Relaxed surfaces of Lu2AsTe (R-3m)

Miller indices refer to the conventional cell with roughly a = 4.1 Å, c = 20.6 Å. A slab's termination, or an adsorbate's site, needn't be the most stable one. Unless it was free, the lattice is the bulk crystal's, which may come from another functional.

A (10-14) slab (5 As, 10 Lu and 5 Te atoms), relaxed in r2SCAN+rVV10:
20
Lattice="4.0805 0 0 0 8.3209 0 0 0 27.1578" pbc="T T F"
Te 2.04 2.145 7.53
As 2.04 6.297 7.63
Lu 0 4.439 7.877
Lu 0 8.192 7.985
Lu 2.04 6.452 10.506
As 0 0.004 10.678
Lu 2.04 1.869 10.715
Te 0 4.158 10.746
Lu 0 0.117 13.408
As 2.04 2.001 13.579
Te 2.04 6.161 13.579
Lu 0 3.886 13.749
Lu 2.04 2.133 16.443
Te 0 8.165 16.411
As 0 3.998 16.479
Lu 2.04 5.871 16.652
Lu 0 4.131 19.172
Lu 0 7.884 19.281
As 2.04 6.026 19.527
Te 2.04 1.857 19.627

A (10-17) slab (14 As, 28 Lu and 14 Te atoms), relaxed in r2SCAN+rVV10:
56
Lattice="8.161 0 0 -2.0402 10.725 0 0 0 31.0584" pbc="T T F"
Te -0.006 6.307 7.455
Lu 1.944 4.372 8.515
Lu 6.216 4.368 8.522
As 4.075 2.513 8.605
As 0.004 2.451 8.78
Lu 2.077 0.757 9.426
Lu 6.081 0.781 9.434
Te 2.066 9.248 9.705
Te 6.094 9.275 9.705
Lu -0.008 7.128 10.442
Lu 4.087 7.148 10.599
As 2.013 5.311 11.054
As 6.146 5.309 11.064
Lu 4.077 3.485 11.332
Lu 0.001 3.442 11.466
Te 2.06 1.325 12.256
Te 6.1 1.327 12.261
Lu 2.034 9.842 12.817
Lu 6.127 9.855 12.809
As -0.005 8.002 13.17
As 4.086 8.002 13.207
Lu 2.029 6.165 13.65
Lu 6.131 6.161 13.668
Te 0.003 4.008 14.438
Te 4.078 4.004 14.385
Lu 2.049 1.863 15.232
Lu 6.113 1.871 15.224
As 8.159 0.008 15.523
As 2.043 10.717 15.535
Lu -0.009 8.862 15.827
Lu 4.088 8.854 15.835
Te 2.037 6.717 16.621
Te 6.123 6.721 16.674
Lu 0.011 4.56 17.408
Lu 4.071 4.564 17.39
As 2.046 2.723 17.888
As 6.115 2.723 17.851
Lu 0.006 0.884 18.241
Lu 4.074 0.87 18.249
Te -0.02 9.4 18.802
Te 4.101 9.398 18.797
Lu 2.039 7.283 19.592
Lu 6.124 7.24 19.726
As 0.027 5.414 20.005
As 4.055 5.416 19.995
Lu 6.114 3.577 20.459
Lu 2.048 3.597 20.616
Te 4.108 1.45 21.354
Te -0.026 1.477 21.354
Lu 4.121 9.944 21.624
Lu -0.037 9.968 21.632
As 2.036 8.274 22.278
Lu 0.097 6.353 22.544
Lu 3.985 6.357 22.536
As 6.126 8.212 22.453
Te 2.046 4.418 23.603
